Relaxed structures: PdSe2

In PdSe2, one Pd atom in 8 was replaced by Mn or Pb. All runs used one cell of 24 atoms, in which the atoms and the lattice relaxed.

Mn substituting for Pd in PdSe2 (Pa-3), 1 in 8, relaxed in r2SCAN:
{"group": "R-3", "cell": {"a": 8.736, "c": 21.384}, "sites": [["Mn", "3a", 0, 0, 0], ["Pd", "3b", 0, 0, 0.5], ["Pd", "9d", 0, 0.5, 0.5], ["Pd", "9e", 0, 0.5, 0], ["Se", "6c", 0, 0, 0.1947], ["Se", "6c", 0, 0, 0.3059], ["Se", "18f", 0.0118, 0.2586, 0.5645], ["Se", "18f", 0.0202, 0.2427, 0.0606]]}

Mn substituting for Pd in PdSe2 (Pa-3), 1 in 8, relaxed in PBEsol:
{"group": "R-3", "cell": {"a": 8.619, "c": 21.101}, "sites": [["Mn", "3a", 0, 0, 0], ["Pd", "3b", 0, 0, 0.5], ["Pd", "9d", 0, 0.5, 0.5], ["Pd", "9e", 0, 0.5, 0], ["Se", "6c", 0, 0, 0.1923], ["Se", "6c", 0, 0, 0.3078], ["Se", "18f", 0.0064, 0.255, 0.5635], ["Se", "18f", 0.0133, 0.2391, 0.0599]]}

Pb substituting for Pd in PdSe2 (Pa-3), 1 in 8, relaxed in r2SCAN:
{"group": "R-3", "cell": {"a": 9.012, "c": 21.92}, "sites": [["Pb", "3a", 0, 0, 0], ["Pd", "3b", 0, 0, 0.5], ["Pd", "9d", 0, 0.5, 0.5], ["Pd", "9e", 0, 0.5, 0], ["Se", "6c", 0, 0, 0.1936], ["Se", "6c", 0, 0, 0.3025], ["Se", "18f", 0.0195, 0.2891, 0.0723], ["Se", "18f", 0.0204, 0.2561, 0.5658]]}

Pb substituting for Pd in PdSe2 (Pa-3), 1 in 8, relaxed in PBEsol:
{"group": "R-3", "cell": {"a": 8.869, "c": 21.724}, "sites": [["Pb", "3a", 0, 0, 0], ["Pd", "3b", 0, 0, 0.5], ["Pd", "9d", 0, 0.5, 0.5], ["Pd", "9e", 0, 0.5, 0], ["Se", "6c", 0, 0, 0.1918], ["Se", "6c", 0, 0, 0.3047], ["Se", "18f", 0.0132, 0.2533, 0.5652], ["Se", "18f", 0.0168, 0.2877, 0.0723]]}
